Relaxed structures from a DFT study of one Ne atom in amorphous Si4O5N2

They can include metastable forms, forms that only their symmetry keeps from distorting, and reference structures, such as a clean host or a free molecule. Many lattices were held, and may come from another functional. Learned potentials proposed many of the starting structures, and made any amorphous part.

A cell of the film with one added Ne (20 N, 1 Ne, 50 O and 40 Si atoms), relaxed in r2SCAN+rVV10:
111
Lattice="11.6342 0.0814 0.1284 0.0726 10.8882 0.2181 0.1301 0.2292 11.4062" pbc="T T T"
O 5.052 1.829 0.298
N 9.286 4.688 0.329
Si 1.466 6.443 0.341
N 11.44 3.099 0.432
O 6.73 4.927 0.529
O 7.668 2.47 0.608
N 0.693 7.98 0.632
Si 6.581 1.272 0.71
N 9.663 7.397 0.663
O 4.346 5.201 1.327
Si 9.146 8.896 1.351
Si 9.532 5.861 1.528
N 1.886 5.861 1.925
O 6.919 0.551 2.127
Si 10.942 3.353 2.104
Si 0.237 8.677 2.138
O 10.423 9.515 2.145
N 10.915 5.096 2.324
O 4.088 7.689 2.33
O 7.842 8.628 2.256
Si 3.512 6.113 2.353
O 1.293 9.882 2.47
O 8.307 6.035 2.568
O 9.461 2.981 2.752
O 0.356 2.366 2.856
Si 0.546 5.818 3.021
Si 7.808 7.392 3.305
O 5.422 2.139 3.443
O 3.126 0.464 3.463
N 11.594 7.488 3.459
Si 6.715 1.078 3.662
O 6.317 7.252 3.837
O 3.909 6.02 3.941
Si 4.715 7.479 3.871
Si 1.838 10.48 3.866
Si 4.402 1.129 4.239
Si 9.034 2.984 4.341
O 8.073 1.626 4.364
O 0.88 5.035 4.413
O 8.932 7.747 4.394
Si 0.297 2.042 4.477
N 0.514 0.336 4.69
Si 10.475 7.527 4.801
O 4.409 8.723 4.837
O 1.862 9.169 4.845
N 5.785 10.949 4.86
O 7.982 4.093 4.954
O 1.618 2.739 5.111
N 10.602 3.156 5.182
O 3.915 1.742 5.628
O 10.807 8.91 5.566
Si 11.418 4.693 5.722
O 10.564 6.115 5.672
Si 0.547 9.629 5.715
O 3.726 4.318 5.829
Si 5.251 9.686 5.846
Si 2.931 2.93 6.01
O 5.152 6.638 6.142
O 7.681 6.402 6.19
Si 7.63 4.792 6.39
Ne 8.78 10.59 6.429
O 6.484 8.853 6.511
Si 4.628 5.242 6.781
Si 6.5 7.276 6.833
O 0.483 4.337 7.08
O 4.239 10.209 7.053
O 0.916 9.083 7.184
N 6.127 4.459 7.293
O 8.92 4.462 7.287
O 2.546 2.795 7.561
O 3.671 5.807 7.964
O 9.642 2.287 8.339
Si 1.357 3.608 8.293
O 6.535 7.028 8.435
O 11.308 11.006 8.442
Si 3.777 10.107 8.616
Si 9.175 3.783 8.705
Si 0.575 9.606 8.661
Si 10.081 0.904 9.026
O 5.596 2.444 9.011
Si 6.113 3.984 8.991
O 0.677 2.482 9.226
N 2.115 9.976 9.242
O 8.815 10.921 9.174
N 4.577 8.755 9.275
O 10.465 4.457 9.421
O 2.056 4.564 9.421
Si 3.395 5.488 9.527
N 3.926 0.506 9.602
N 7.742 4.02 9.634
Si 6.091 8.042 9.62
O 11.288 8.677 9.726
O 7.375 8.964 9.806
N 4.954 4.87 10.024
Si 5.252 1.366 10.174
Si 7.918 10.355 10.373
O 10.637 1.116 10.55
N 2.92 6.785 10.64
N 6.66 0.506 10.704
Si 0.355 1.902 10.716
Si 2.667 10.718 10.706
Si 3.974 8.176 10.8
N 0.211 6.065 10.88
Si 10.928 4.712 10.953
N 5.514 7.396 11.112
Si 11.203 7.771 11.089
O 1.561 0.881 11.187
Si 7.962 4.163 11.346
Si 5.444 5.717 11.47
O 3.304 9.46 11.593
O 8.92 10.155 11.609

A cell of the film with one added Ne (20 N, 1 Ne, 50 O and 40 Si atoms), relaxed in r2SCAN+rVV10:
111
Lattice="11.6342 0.0814 0.1284 0.0726 10.8882 0.2181 0.1301 0.2292 11.4062" pbc="T T T"
O 5.071 1.822 0.299
N 9.284 4.691 0.329
Si 1.466 6.445 0.344
N 11.431 3.096 0.433
O 6.726 4.916 0.534
O 7.684 2.463 0.602
N 0.692 7.982 0.634
Si 6.599 1.264 0.706
N 9.663 7.397 0.662
O 4.348 5.213 1.332
Si 9.146 8.898 1.345
Ne 2.782 2.822 1.53
Si 9.529 5.863 1.529
N 1.883 5.867 1.929
O 6.937 0.549 2.127
Si 10.93 3.352 2.106
Si 0.235 8.68 2.138
O 10.421 9.519 2.141
O 7.841 8.631 2.249
N 10.91 5.096 2.326
O 4.081 7.699 2.336
Si 3.508 6.121 2.357
O 1.29 9.886 2.474
O 8.301 6.039 2.565
O 9.448 2.984 2.759
O 0.337 2.359 2.859
Si 0.541 5.822 3.022
Si 7.804 7.397 3.299
O 5.432 2.134 3.44
O 3.128 0.459 3.468
N 11.589 7.492 3.462
Si 6.725 1.071 3.665
O 6.314 7.262 3.834
O 3.907 6.025 3.943
Si 4.711 7.485 3.875
Si 1.837 10.479 3.871
Si 4.407 1.128 4.237
O 8.083 1.606 4.381
Si 9.032 2.977 4.35
O 0.876 5.038 4.414
O 8.927 7.748 4.391
Si 0.294 2.043 4.48
N 0.516 0.337 4.697
Si 10.468 7.534 4.803
O 4.405 8.725 4.846
O 1.853 9.166 4.846
N 5.787 10.945 4.858
O 7.973 4.081 4.96
O 1.62 2.742 5.103
N 10.601 3.157 5.187
O 3.921 1.749 5.623
O 10.791 8.924 5.566
Si 11.415 4.698 5.724
O 10.562 6.122 5.675
Si 0.539 9.63 5.717
O 3.722 4.324 5.831
Si 5.255 9.687 5.849
Si 2.931 2.932 6.006
O 5.152 6.64 6.143
O 7.679 6.398 6.185
Si 7.627 4.789 6.391
O 6.491 8.854 6.51
Si 4.627 5.245 6.783
Si 6.503 7.276 6.83
O 0.482 4.34 7.081
O 4.246 10.215 7.057
O 0.91 9.076 7.183
N 6.124 4.459 7.295
O 8.919 4.465 7.288
O 2.543 2.793 7.557
O 3.672 5.811 7.967
O 9.641 2.289 8.337
Si 1.357 3.608 8.292
O 6.535 7.025 8.432
O 11.316 11.009 8.438
Si 3.781 10.108 8.618
Si 9.174 3.785 8.705
Si 0.578 9.606 8.66
Si 10.082 0.903 9.016
O 5.599 2.442 9.012
Si 6.112 3.984 8.993
O 0.676 2.484 9.228
N 2.119 9.977 9.239
O 8.82 10.913 9.151
N 4.579 8.754 9.275
O 10.464 4.458 9.422
O 2.057 4.562 9.42
Si 3.395 5.488 9.529
N 3.93 0.505 9.607
N 7.741 4.021 9.634
Si 6.093 8.039 9.618
O 11.29 8.679 9.726
O 7.379 8.959 9.799
N 4.953 4.868 10.027
Si 5.261 1.362 10.175
Si 7.927 10.35 10.357
O 10.632 1.115 10.543
N 2.921 6.785 10.642
N 6.673 0.502 10.696
Si 0.349 1.901 10.715
Si 2.667 10.718 10.706
Si 3.976 8.175 10.8
N 0.212 6.065 10.882
Si 10.927 4.712 10.955
N 5.517 7.395 11.111
Si 11.204 7.771 11.089
O 1.556 0.877 11.184
Si 7.963 4.16 11.346
Si 5.445 5.717 11.473
O 3.303 9.459 11.591
O 8.929 10.15 11.594

A cell of the film with one added Ne (20 N, 1 Ne, 50 O and 40 Si atoms), relaxed in r2SCAN+rVV10:
111
Lattice="11.6342 0.0814 0.1284 0.0726 10.8882 0.2181 0.1301 0.2292 11.4062" pbc="T T T"
O 5.065 1.823 0.301
N 9.284 4.694 0.327
Si 1.465 6.441 0.345
N 11.435 3.1 0.432
O 6.725 4.922 0.532
O 7.68 2.47 0.605
N 0.697 7.976 0.644
Si 6.595 1.269 0.708
N 9.665 7.4 0.665
O 4.343 5.201 1.328
Si 9.148 8.9 1.351
Si 9.53 5.864 1.528
N 1.883 5.855 1.928
O 6.935 0.551 2.127
Si 10.938 3.354 2.105
Si 0.239 8.678 2.145
O 10.426 9.518 2.146
N 10.91 5.097 2.327
O 4.079 7.69 2.331
O 7.843 8.633 2.255
Si 3.508 6.111 2.355
O 1.295 9.884 2.478
O 8.301 6.038 2.563
O 9.458 2.977 2.757
O 0.354 2.368 2.857
Si 0.541 5.819 3.024
Si 7.805 7.394 3.301
O 5.435 2.136 3.445
O 3.129 0.463 3.471
N 11.593 7.491 3.466
Si 6.726 1.07 3.665
O 6.314 7.258 3.832
O 3.909 6.019 3.941
Si 4.71 7.481 3.871
Si 1.84 10.48 3.875
Si 4.41 1.129 4.24
Si 9.036 2.974 4.347
O 8.087 1.603 4.379
O 0.876 5.035 4.415
O 8.928 7.743 4.393
Si 0.298 2.044 4.478
N 0.514 0.338 4.695
Si 10.47 7.532 4.806
O 4.406 8.724 4.839
O 1.855 9.169 4.854
N 5.789 10.945 4.858
O 7.974 4.077 4.955
O 1.622 2.739 5.109
N 10.603 3.156 5.186
O 3.924 1.748 5.628
O 10.79 8.923 5.567
Si 11.415 4.696 5.725
O 10.562 6.119 5.676
Si 0.537 9.631 5.72
O 3.72 4.323 5.83
Si 5.256 9.684 5.845
Si 2.933 2.93 6.009
O 5.147 6.64 6.141
O 7.673 6.392 6.18
Si 7.623 4.784 6.387
O 6.493 8.851 6.504
Si 4.623 5.245 6.782
Si 6.499 7.273 6.828
O 0.482 4.339 7.082
O 4.249 10.211 7.055
O 0.902 9.076 7.187
N 6.12 4.459 7.293
O 8.914 4.455 7.284
O 2.546 2.794 7.56
O 3.668 5.811 7.966
O 9.632 2.284 8.341
Si 1.357 3.608 8.293
O 6.529 7.026 8.43
Ne 9.475 7.139 8.37
O 11.319 11.017 8.437
Si 3.785 10.11 8.616
Si 9.17 3.782 8.704
Si 0.581 9.615 8.662
Si 10.082 0.902 9.02
O 5.599 2.445 9.012
Si 6.11 3.987 8.992
O 0.675 2.484 9.226
N 2.123 9.985 9.235
O 8.825 10.902 9.156
N 4.577 8.754 9.275
O 10.463 4.452 9.421
O 2.055 4.563 9.421
Si 3.393 5.489 9.528
N 3.935 0.506 9.605
N 7.739 4.026 9.634
Si 6.09 8.039 9.619
O 11.302 8.702 9.747
O 7.375 8.959 9.807
N 4.951 4.87 10.024
Si 5.262 1.365 10.175
Si 7.926 10.35 10.363
O 10.633 1.116 10.546
N 2.919 6.785 10.643
N 6.675 0.509 10.697
Si 0.351 1.903 10.715
Si 2.67 10.723 10.703
Si 3.973 8.176 10.801
N 0.21 6.069 10.878
Si 10.926 4.714 10.951
N 5.513 7.394 11.112
Si 11.208 7.777 11.096
O 1.56 0.882 11.183
Si 7.961 4.165 11.345
Si 5.442 5.716 11.472
O 3.301 9.461 11.59
O 8.927 10.154 11.602

A cell of the film with one added Ne (20 N, 1 Ne, 50 O and 40 Si atoms), relaxed in r2SCAN+rVV10:
111
Lattice="11.6342 0.0814 0.1284 0.0726 10.8882 0.2181 0.1301 0.2292 11.4062" pbc="T T T"
O 5.051 1.81 0.308
N 9.284 4.689 0.33
Si 1.462 6.444 0.344
N 11.437 3.099 0.432
O 6.728 4.933 0.532
O 7.664 2.476 0.616
N 0.69 7.98 0.636
Si 6.588 1.268 0.706
N 9.66 7.398 0.662
O 4.343 5.204 1.33
Si 9.142 8.897 1.352
Si 9.529 5.863 1.528
N 1.881 5.862 1.927
O 6.93 0.54 2.118
Si 10.939 3.354 2.105
Si 0.234 8.678 2.14
O 10.42 9.516 2.146
N 10.911 5.097 2.325
O 4.082 7.69 2.335
O 7.839 8.626 2.257
Si 3.506 6.114 2.356
O 1.29 9.884 2.471
O 8.303 6.034 2.567
O 9.459 2.978 2.755
O 0.356 2.369 2.855
Si 0.541 5.82 3.023
Si 7.804 7.389 3.304
O 5.436 2.13 3.439
O 3.126 0.463 3.464
N 11.591 7.491 3.464
Si 6.725 1.062 3.655
O 6.313 7.25 3.837
O 3.905 6.017 3.943
Si 4.71 7.476 3.875
Si 1.837 10.481 3.867
Si 4.41 1.124 4.234
Si 9.035 2.97 4.344
O 8.088 1.597 4.362
O 0.876 5.035 4.414
O 8.927 7.74 4.396
Si 0.301 2.045 4.476
N 0.514 0.338 4.69
Si 10.47 7.531 4.806
O 4.403 8.716 4.846
O 1.854 9.168 4.846
N 5.785 10.934 4.845
O 7.972 4.068 4.96
O 1.626 2.738 5.107
N 10.604 3.154 5.184
O 3.928 1.744 5.623
O 10.79 8.924 5.564
Si 11.416 4.695 5.725
O 10.565 6.12 5.678
Si 0.538 9.632 5.714
O 3.726 4.318 5.832
Si 5.256 9.68 5.843
Si 2.937 2.926 6.008
O 5.154 6.637 6.145
O 7.681 6.389 6.188
Si 7.625 4.779 6.392
O 6.495 8.849 6.503
Si 4.627 5.243 6.784
Si 6.506 7.272 6.831
Ne 7.065 1.253 7.021
O 0.483 4.336 7.08
O 4.251 10.211 7.054
O 0.907 9.077 7.181
O 8.916 4.449 7.288
N 6.122 4.458 7.298
O 2.546 2.789 7.558
O 3.669 5.81 7.965
Si 1.359 3.606 8.291
O 9.634 2.281 8.356
O 6.54 7.028 8.434
O 11.326 11.015 8.439
Si 3.782 10.104 8.614
Si 9.169 3.779 8.71
Si 0.579 9.605 8.658
Si 10.091 0.897 9.027
O 5.567 2.463 9.027
Si 6.106 3.992 8.998
O 0.675 2.485 9.227
N 2.12 9.973 9.237
O 8.842 10.889 9.163
N 4.575 8.747 9.271
O 10.46 4.458 9.421
O 2.057 4.562 9.419
Si 3.392 5.492 9.528
N 3.933 0.498 9.602
N 7.736 4.019 9.638
Si 6.09 8.04 9.62
O 11.29 8.682 9.727
O 7.369 8.966 9.807
N 4.952 4.882 10.028
Si 5.251 1.367 10.176
Si 7.926 10.355 10.363
O 10.643 1.107 10.553
N 2.916 6.786 10.642
N 6.678 0.524 10.683
Si 0.356 1.902 10.717
Si 2.669 10.717 10.702
Si 3.971 8.176 10.8
N 0.208 6.067 10.88
Si 10.925 4.712 10.953
N 5.513 7.401 11.116
Si 11.201 7.773 11.089
O 1.567 0.883 11.183
Si 7.958 4.166 11.349
Si 5.442 5.723 11.475
O 3.302 9.46 11.592
O 8.914 10.157 11.611

A cell of the film with one added Ne (20 N, 1 Ne, 50 O and 40 Si atoms), relaxed in r2SCAN+rVV10:
111
Lattice="11.6342 0.0814 0.1284 0.0726 10.8882 0.2181 0.1301 0.2292 11.4062" pbc="T T T"
O 5.054 1.849 0.277
N 9.242 4.757 0.335
Si 1.443 6.41 0.336
N 11.383 3.099 0.416
O 6.673 4.971 0.503
O 7.653 2.522 0.614
N 0.731 7.962 0.641
Si 6.585 1.305 0.703
N 9.701 7.467 0.745
Ne 6.98 7.603 0.942
O 4.291 5.165 1.284
Si 9.253 8.988 1.455
Si 9.543 5.908 1.553
N 1.89 5.855 1.926
O 6.935 0.571 2.109
Si 10.929 3.36 2.098
Si 0.333 8.68 2.148
O 10.596 9.633 2.095
N 10.914 5.101 2.328
Si 3.525 6.109 2.332
O 4.13 7.676 2.292
O 1.444 9.829 2.491
O 8.346 6.123 2.616
O 8.12 8.82 2.579
O 0.354 2.369 2.834
O 9.452 2.989 2.75
Si 0.552 5.815 3.021
Si 7.906 7.458 3.432
O 3.171 0.496 3.489
O 5.483 2.161 3.452
N 11.614 7.495 3.476
Si 6.757 1.07 3.655
O 6.368 7.331 3.828
Si 4.757 7.489 3.835
O 3.972 6.014 3.908
Si 1.909 10.477 3.891
Si 4.453 1.165 4.25
Si 9.045 2.965 4.343
O 8.126 1.578 4.37
O 0.895 5.012 4.4
Si 0.311 2.036 4.452
O 8.974 7.652 4.596
N 0.547 0.335 4.67
O 4.424 8.734 4.795
O 7.965 4.052 4.945
Si 10.545 7.521 4.868
O 1.917 9.187 4.898
N 5.814 10.959 4.854
O 1.634 2.722 5.092
N 10.616 3.145 5.173
O 3.975 1.796 5.632
O 10.841 8.946 5.564
Si 11.449 4.67 5.724
O 10.66 6.12 5.749
Si 0.58 9.651 5.728
O 3.658 4.352 5.831
Si 5.256 9.693 5.82
Si 2.93 2.93 6.008
O 5.125 6.645 6.124
O 7.641 6.35 6.183
Si 7.591 4.746 6.379
O 6.482 8.847 6.486
Si 4.593 5.256 6.769
Si 6.485 7.266 6.803
O 4.233 10.246 7.009
O 0.486 4.284 7.079
O 0.912 9.079 7.198
N 6.078 4.442 7.274
O 8.877 4.397 7.276
O 2.538 2.742 7.556
O 3.638 5.822 7.953
Si 1.341 3.547 8.286
O 9.545 2.241 8.409
O 6.523 7.032 8.403
O 11.274 11.011 8.418
Si 3.752 10.149 8.571
Si 9.121 3.761 8.717
Si 0.556 9.628 8.661
Si 10.046 0.859 9.049
O 5.624 2.401 8.969
Si 6.075 3.958 8.968
O 0.631 2.442 9.216
N 4.507 8.758 9.185
N 2.093 10.043 9.211
O 8.828 10.803 9.21
O 10.416 4.44 9.421
O 2.018 4.515 9.406
Si 3.342 5.453 9.496
N 3.932 0.512 9.594
N 7.695 4.048 9.635
Si 6.01 8.035 9.563
O 11.291 8.71 9.758
O 7.278 8.948 9.875
N 4.885 4.789 9.992
Si 5.263 1.364 10.162
Si 7.894 10.317 10.42
O 10.63 1.06 10.567
N 2.83 6.753 10.575
N 6.675 0.53 10.705
Si 0.324 1.888 10.72
Si 3.868 8.15 10.687
Si 2.659 10.739 10.687
Si 10.874 4.724 10.949
N 0.162 6.072 10.89
N 5.35 7.314 10.961
Si 11.208 7.8 11.121
O 1.56 0.897 11.192
Si 7.923 4.215 11.344
Si 5.364 5.67 11.409
O 3.268 9.438 11.529
O 8.857 10.146 11.692

A cell of the film with one added Ne (20 N, 1 Ne, 50 O and 40 Si atoms), relaxed in r2SCAN+rVV10:
111
Lattice="11.6342 0.0814 0.1284 0.0726 10.8882 0.2181 0.1301 0.2292 11.4062" pbc="T T T"
O 3.151 9.242 0.219
O 5.038 1.828 0.337
N 9.263 4.7 0.364
Si 1.443 6.447 0.38
N 11.414 3.106 0.466
O 7.647 2.488 0.645
O 6.707 4.945 0.56
Si 6.571 1.28 0.744
N 9.644 7.409 0.701
N 0.675 7.982 0.679
O 4.322 5.207 1.364
Si 9.127 8.908 1.388
Si 9.511 5.872 1.563
N 1.862 5.864 1.963
Si 10.917 3.36 2.14
O 6.914 0.56 2.161
Si 0.218 8.685 2.18
O 10.404 9.525 2.183
O 7.822 8.639 2.293
N 10.89 5.103 2.361
Si 3.487 6.119 2.39
O 4.06 7.696 2.367
O 1.274 9.89 2.51
O 8.283 6.044 2.6
O 9.437 2.983 2.791
O 0.334 2.374 2.891
Si 0.521 5.826 3.059
Si 7.785 7.4 3.339
O 3.108 0.467 3.503
O 5.413 2.142 3.48
N 11.571 7.497 3.502
Si 6.704 1.078 3.7
O 6.294 7.262 3.868
Si 4.69 7.486 3.907
Si 1.819 10.486 3.907
O 3.886 6.026 3.977
Si 4.388 1.134 4.274
O 8.065 1.612 4.414
Si 9.014 2.982 4.381
O 8.907 7.749 4.432
Si 0.278 2.05 4.512
O 0.856 5.042 4.451
N 0.494 0.344 4.728
Si 10.45 7.538 4.842
O 4.385 8.73 4.875
O 1.834 9.173 4.885
N 5.768 10.95 4.891
O 7.953 4.088 4.986
O 1.6 2.745 5.144
N 10.582 3.163 5.219
O 10.77 8.928 5.606
O 3.901 1.751 5.662
O 10.543 6.126 5.713
Si 11.395 4.701 5.76
Si 0.518 9.637 5.753
O 3.703 4.326 5.862
Si 5.235 9.69 5.881
Si 2.912 2.935 6.043
O 7.655 6.4 6.222
O 5.128 6.645 6.176
Si 7.603 4.79 6.421
O 6.471 8.857 6.54
Si 4.604 5.25 6.815
Si 6.478 7.279 6.866
O 0.46 4.344 7.117
O 4.227 10.221 7.089
O 0.889 9.085 7.22
N 6.1 4.465 7.327
O 8.893 4.453 7.315
O 2.527 2.801 7.595
O 3.646 5.814 7.998
Si 1.337 3.614 8.327
O 9.606 2.287 8.381
O 6.505 7.034 8.468
Ne 9.384 7.12 8.507
O 11.297 11.022 8.47
Si 3.762 10.119 8.65
Si 9.148 3.786 8.739
Si 0.561 9.621 8.696
O 5.575 2.454 9.048
Si 6.088 3.995 9.026
Si 10.061 0.905 9.056
O 8.808 10.899 9.193
O 0.655 2.489 9.26
N 4.553 8.763 9.309
N 2.101 9.995 9.27
O 10.439 4.459 9.456
O 2.032 4.569 9.456
N 3.915 0.512 9.64
Si 3.37 5.496 9.561
N 7.717 4.033 9.668
Si 6.065 8.047 9.656
O 11.282 8.707 9.779
O 7.35 8.966 9.847
N 4.929 4.879 10.059
Si 5.24 1.373 10.21
Si 7.904 10.357 10.401
O 10.616 1.117 10.581
N 6.656 0.522 10.73
Si 0.33 1.909 10.749
N 2.894 6.792 10.675
Si 2.648 10.731 10.739
Si 3.947 8.184 10.833
N 0.186 6.076 10.913
Si 10.904 4.72 10.986
N 5.485 7.404 11.148
Si 11.187 7.785 11.13
O 1.541 0.891 11.219
Si 7.938 4.179 11.379
Si 5.418 5.727 11.506
O 8.903 10.163 11.642

A cell of the film with one added Ne (20 N, 1 Ne, 50 O and 40 Si atoms), relaxed in r2SCAN+rVV10:
111
Lattice="11.4349 -0.0912 0.0639 -0.0918 11.4043 0.1485 0.0654 0.1486 11.1513" pbc="T T T"
O 7.429 5.521 0.285
Si 4.659 2.618 0.384
Si 1.977 7.773 0.42
Si 1.476 10.514 0.406
O 6.222 3.076 0.585
O 0.443 7.328 0.602
Si 7.669 2.352 0.74
N 3.496 3.811 0.915
O 9.158 7.467 0.864
N 2.958 6.519 1.046
N 7.19 0.731 1.097
O 11.006 2.249 1.113
N 2.443 9.305 1.111
O 7.669 9.541 1.224
N 9.732 11.211 1.174
N 4.303 1.185 1.287
O 10.205 5.158 1.262
N 5.6 7.321 1.324
O 0.959 0.049 1.407
Si 10.531 6.761 1.372
Si 5.685 0.29 1.802
Si 11.032 0.766 1.804
Si 8.193 10.947 1.841
Si 6.46 8.711 1.924
O 8.466 3.076 1.958
N 5.271 9.982 1.985
Si 4.179 6.838 2.226
Si 9.26 4.412 2.361
Si 3.622 9.634 2.385
Si 3.28 4.062 2.648
Si 3.38 1.22 2.771
O 8.111 5.455 2.86
O 1.824 1.579 3.047
O 1.705 4.377 3.018
O 10.837 7.109 2.953
O 3.735 8.154 3.112
N 4.322 5.378 3.159
O 7.289 8.111 3.225
O 3.211 10.977 3.247
O 5.762 0.773 3.393
O 10.827 0.906 3.406
O 3.868 2.714 3.371
O 10.366 4.045 3.489
O 7.985 11.045 3.517
Si 7.754 6.692 3.837
Si 0.429 4.247 4.034
Si 0.712 1.434 4.194
Si 7.046 0.499 4.369
Si 10.773 6.872 4.536
Si 5.208 5.237 4.633
O 6.452 6.281 4.73
O 7.748 1.945 4.751
O 0.581 2.88 4.909
O 5.885 3.789 4.938
N 9.103 6.675 4.908
N 0.337 5.615 5.056
O 1.123 0.335 5.268
O -0.022 8.18 5.335
Si 7.157 3.135 5.696
O 4.186 5.593 5.838
N 6.255 11.305 6.012
O 8.2 4.324 6.098
Si 8.706 5.84 6.331
Si 0.433 5.592 6.752
Si 0.411 8.385 6.898
O 1.393 9.65 6.942
Si 0.782 11.148 6.876
O 6.684 2.39 7.066
Si 5.817 1.013 7.182
O 10.229 5.762 7.169
O 8.274 10.004 7.282
Si 6.68 10.188 7.3
O 10.631 11.042 7.274
Ne 9.878 2.416 7.424
Si 4.439 5.613 7.437
O 4.305 1.54 7.534
N 8.206 6.928 7.507
N 1.102 6.952 7.534
O 0.949 4.325 7.571
O 6.084 8.696 7.554
O 1.599 0.586 7.847
O 5.941 5.991 7.819
N 10.457 8.491 7.927
O 4.046 4.144 7.961
O 3.622 6.832 8.09
Si 9.67 9.992 8.05
Si 6.75 7.344 8.244
Si 9.705 7.001 8.348
O 6.149 11.275 8.435
Si 3.823 2.684 8.607
Si 2.212 6.858 8.856
N 2.195 2.65 9.201
Si 1.265 4.065 9.173
Si 1.429 1.138 9.344
O 9.38 10.393 9.613
N 2.155 5.392 9.819
N 9.805 6.362 9.812
O 4.713 2.51 9.939
N 7.032 7.501 9.934
O 2.221 8.065 9.934
N 11.215 1.057 9.985
O 11.273 3.724 9.964
O 2.355 0.189 10.3
O 4.858 5.72 10.521
O 8.895 2.53 10.698
Si 10.541 2.494 10.705
Si 8.528 6.783 10.735
Si 10.401 10.976 10.72
O 0.224 10.029 10.799
Si 3.346 5.375 11.104
Si 6.143 6.551 11.083

A cell of the film with one added Ne (20 N, 1 Ne, 50 O and 40 Si atoms), relaxed in r2SCAN+rVV10:
111
Lattice="11.4349 -0.0912 0.0639 -0.0918 11.4043 0.1485 0.0654 0.1486 11.1513" pbc="T T T"
O 7.428 5.52 0.282
Si 4.659 2.618 0.386
Si 1.974 7.77 0.422
Si 1.471 10.513 0.41
O 6.221 3.077 0.588
O 0.44 7.328 0.605
Si 7.667 2.352 0.741
N 3.495 3.811 0.916
O 9.153 7.468 0.864
N 2.957 6.517 1.046
N 7.187 0.731 1.095
O 11.008 2.247 1.109
N 2.442 9.303 1.11
O 7.667 9.54 1.222
N 9.729 11.213 1.17
N 4.302 1.185 1.288
O 10.2 5.158 1.259
N 5.599 7.321 1.323
O 0.952 0.041 1.415
Si 10.527 6.761 1.371
Si 5.683 0.289 1.802
Si 11.028 0.766 1.804
Si 8.19 10.946 1.838
Si 6.458 8.71 1.923
O 8.465 3.074 1.959
N 5.269 9.981 1.984
Si 4.178 6.837 2.225
Si 9.257 4.412 2.36
Si 3.62 9.633 2.385
Si 3.28 4.062 2.649
Si 3.378 1.22 2.771
O 8.107 5.454 2.86
O 1.823 1.581 3.044
O 1.704 4.379 3.015
O 10.832 7.108 2.952
O 3.734 8.153 3.111
N 4.322 5.377 3.159
O 7.287 8.11 3.224
O 3.209 10.977 3.246
O 5.761 0.772 3.393
O 10.824 0.909 3.405
O 3.867 2.713 3.373
O 10.366 4.047 3.486
O 7.984 11.045 3.514
Si 7.753 6.692 3.837
Si 0.429 4.249 4.031
Si 0.71 1.437 4.191
Si 7.046 0.5 4.367
Si 10.77 6.871 4.534
Si 5.208 5.237 4.635
O 7.748 1.945 4.746
O 6.451 6.283 4.732
O 0.581 2.883 4.906
O 5.89 3.793 4.938
N 9.101 6.673 4.908
N 0.336 5.616 5.053
O 1.126 0.343 5.269
O -0.025 8.179 5.331
Si 7.164 3.136 5.694
O 4.185 5.592 5.839
N 6.259 11.307 6.012
O 8.212 4.318 6.1
Si 8.71 5.838 6.333
Si 0.435 5.592 6.748
Si 0.413 8.384 6.892
O 1.39 9.651 6.927
Si 0.785 11.151 6.875
O 6.693 2.394 7.066
Si 5.832 1.015 7.185
O 10.233 5.766 7.169
O 8.288 10.002 7.266
Si 6.696 10.193 7.298
O 10.636 11.053 7.28
Si 4.44 5.613 7.438
O 4.317 1.537 7.54
N 8.21 6.927 7.508
N 1.105 6.952 7.529
O 0.948 4.324 7.568
O 6.096 8.702 7.553
O 5.942 5.995 7.815
O 1.61 0.575 7.852
N 10.463 8.493 7.926
O 4.051 4.142 7.962
Si 9.676 9.995 8.047
O 3.623 6.831 8.093
Si 6.754 7.346 8.242
Si 9.708 7.004 8.348
O 6.187 11.286 8.436
Ne 3.696 9.972 8.513
Si 3.826 2.683 8.607
Si 2.21 6.855 8.855
N 2.196 2.648 9.196
Si 1.265 4.063 9.17
Si 1.429 1.137 9.345
O 9.379 10.392 9.61
N 2.154 5.388 9.818
N 9.807 6.367 9.813
O 4.712 2.51 9.941
N 7.032 7.502 9.934
O 2.212 8.058 9.937
N 11.212 1.058 9.978
O 11.272 3.723 9.959
O 2.351 0.198 10.313
O 4.857 5.72 10.52
O 8.894 2.531 10.699
Si 10.539 2.493 10.702
Si 8.527 6.784 10.733
Si 10.398 10.976 10.717
O 0.223 10.031 10.797
Si 3.345 5.374 11.104
Si 6.142 6.551 11.082
